Relaxed structures: Fm-3m NdN(100) on P4/nmm WO3(001)

2 cells of NdN(100) on 1 of WO3(001), with [010] along [100]; the film is strained by +3.1% and +3.1% in the plane and −1.5% along its normal. The learned potential PET-MAD placed the film on the substrate, for up to three pairs of terminations. DFT then relaxed up to 6 Å on each side of the interface, with the rest of the substrate held and the rest of the film rigid, and the same atoms of each slab alone.

The interface (18 N, 18 Nd, 36 O and 12 W atoms), relaxed in r2SCAN+rVV10:
84
Lattice="5.3025 0 0 0 5.3025 0 0 0 60.48" pbc="T T F"
O 0 2.65 7.342
W 0.006 2.653 9.027
O 1.351 1.299 9.301
O 3.949 1.298 9.303
O 1.346 4.006 9.291
O 3.942 3.998 9.291
W 2.656 0.001 9.717
O 5.3 2.655 11.349
O 2.653 5.3 11.435
W 0 2.651 13.104
O 1.326 1.326 13.361
O 3.977 1.326 13.361
O 1.326 3.977 13.361
O 3.977 3.977 13.361
W 2.651 0 13.617
O 0 2.651 15.271
O 2.651 0 15.37
W 0 2.651 17.024
O 1.326 1.326 17.281
O 3.977 1.326 17.281
O 1.326 3.977 17.281
O 3.977 3.977 17.281
W 2.651 0 17.537
O 0 2.651 19.192
O 2.651 0 19.291
W 0 2.651 20.945
O 1.326 1.326 21.201
O 3.977 1.326 21.201
O 1.326 3.977 21.201
O 3.977 3.977 21.201
W 2.651 0 21.458
O 0 2.651 23.112
O 2.651 0 23.211
W 0 2.651 24.865
O 1.326 1.326 25.122
O 3.977 1.326 25.122
O 1.326 3.977 25.122
O 3.977 3.977 25.122
W 2.646 0.005 25.392
O 0.093 2.559 27.034
O 2.637 0.014 27.166
W 0.039 2.613 28.753
O 4.028 3.926 28.971
O 1.351 1.301 29.229
O 4.058 1.329 29.284
O 1.323 3.896 29.284
W 2.694 5.26 29.329
O 2.84 5.114 31.067
Nd 4.345 1.034 32.7
Nd 1.619 3.61 32.701
N 1.474 1.179 32.926
N 4.471 3.483 32.869
Nd 1.678 0.973 35.22
N 4.271 0.952 35.203
Nd 4.305 3.649 35.204
N 1.702 3.686 35.203
N 1.667 0.985 37.753
Nd 4.318 0.985 37.753
Nd 1.667 3.636 37.753
N 4.318 3.636 37.753
Nd 1.667 0.985 40.287
N 4.318 0.985 40.287
N 1.667 3.636 40.287
Nd 4.318 3.636 40.287
N 1.667 0.985 42.822
Nd 4.318 0.985 42.822
Nd 1.667 3.636 42.822
N 4.318 3.636 42.822
Nd 1.667 0.985 45.357
N 4.318 0.985 45.357
N 1.667 3.636 45.357
Nd 4.318 3.636 45.357
N 1.667 0.985 47.891
Nd 4.318 0.985 47.891
Nd 1.667 3.636 47.891
N 4.318 3.636 47.891
Nd 1.67 0.985 50.506
Nd 4.321 3.637 50.506
N 4.315 0.988 50.596
N 1.664 3.639 50.596
N 1.669 0.98 52.931
N 4.321 3.631 52.931
Nd 4.319 0.985 53.027
Nd 1.668 3.636 53.027

The strained slab of Fm-3m NdN(100) alone (18 N and 18 Nd atoms), relaxed in r2SCAN+rVV10:
36
Lattice="5.3025 0 0 0 5.3025 0 0 0 33.6" pbc="T T F"
Nd 4.47 0.833 6.729
Nd 1.817 3.483 6.729
N 1.834 0.835 6.804
N 4.487 3.485 6.804
N 4.475 0.836 9.129
N 1.823 3.488 9.129
Nd 1.82 0.829 9.179
Nd 4.471 3.481 9.179
N 1.822 0.832 11.733
Nd 4.474 0.832 11.733
Nd 1.822 3.484 11.733
N 4.474 3.484 11.733
Nd 1.822 0.832 14.268
N 4.474 0.832 14.268
N 1.822 3.484 14.268
Nd 4.474 3.484 14.268
N 1.822 0.832 16.802
Nd 4.474 0.832 16.802
Nd 1.822 3.484 16.802
N 4.474 3.484 16.802
Nd 1.822 0.832 19.337
N 4.474 0.832 19.337
N 1.822 3.484 19.337
Nd 4.474 3.484 19.337
N 1.822 0.832 21.872
Nd 4.474 0.832 21.872
Nd 1.822 3.484 21.872
N 4.474 3.484 21.872
Nd 1.825 0.832 24.486
Nd 4.477 3.484 24.486
N 4.471 0.835 24.576
N 1.819 3.486 24.576
N 1.825 0.827 26.911
N 4.476 3.478 26.911
Nd 4.475 0.832 27.007
Nd 1.824 3.483 27.007
